Relaxed surfaces of KGdHfO4 (P-421m)

Miller indices refer to the conventional cell with roughly a = 5.7 Å, c = 13.1 Å. A slab's termination, or an adsorbate's site, needn't be the most stable one. Unless it was free, the lattice is the bulk crystal's, which may come from another functional.

A (001) slab with H2O added as an adsorbate (Gd4H2Hf4K4O17), relaxed in r2SCAN with the first 18 atoms held:
31
Lattice="5.6733 0 0 0 5.6733 0 0 0 26.4829" pbc="T T F"
K 4.206 1.369 6.535
K 1.467 4.304 6.535
O 1.257 1.579 6.907
O 4.416 4.094 6.907
Hf 1.374 1.462 8.792
Hf 4.299 4.211 8.792
O 2.837 0 8.896
O 0 0 9.318
O 2.837 2.837 9.318
O 0 2.837 9.56
Gd 4.091 1.254 10.702
Gd 1.583 4.42 10.702
O 1.8 1.037 11.228
O 3.874 4.637 11.228
O 4.636 1.8 12.755
O 1.037 3.873 12.755
Gd 1.254 1.583 13.281
Gd 4.419 4.09 13.281
O 2.834 5.671 14.393
O 2.835 2.839 14.652
O 0.003 5.673 14.651
O 0.003 2.841 15.098
Hf 4.205 1.368 15.192
Hf 1.464 4.301 15.157
O 4.061 1.223 17.062
O 1.623 4.46 17.056
K 1.314 1.448 17.587
K 4.288 4.148 17.586
H 1.218 4.049 18.358
O 0.791 3.617 19.225
H 1.192 4.028 19.993

A (001) slab with H2O added as an adsorbate (Gd4H2Hf4K4O17), relaxed in r2SCAN with the first 18 atoms held:
31
Lattice="5.6733 0 0 0 5.6733 0 0 0 26.4829" pbc="T T F"
K 4.206 1.369 6.535
K 1.467 4.304 6.535
O 1.257 1.579 6.907
O 4.416 4.094 6.907
Hf 1.374 1.462 8.792
Hf 4.299 4.211 8.792
O 2.837 0 8.896
O 0 0 9.318
O 2.837 2.837 9.318
O 0 2.837 9.56
Gd 4.091 1.254 10.702
Gd 1.583 4.42 10.702
O 1.8 1.037 11.228
O 3.874 4.637 11.228
O 4.636 1.8 12.755
O 1.037 3.873 12.755
Gd 1.254 1.583 13.281
Gd 4.419 4.09 13.281
O 2.834 5.671 14.404
O 0.002 5.671 14.633
O 2.835 2.839 14.674
O 0.002 2.84 15.088
Hf 4.214 1.366 15.193
Hf 1.457 4.304 15.161
O 4.104 1.207 17.065
O 1.544 4.476 17.064
K 1.405 1.464 17.596
K 4.326 4.142 17.597
H 1.766 4.019 18.419
O 2.016 3.529 19.311
H 1.764 4.099 20.04
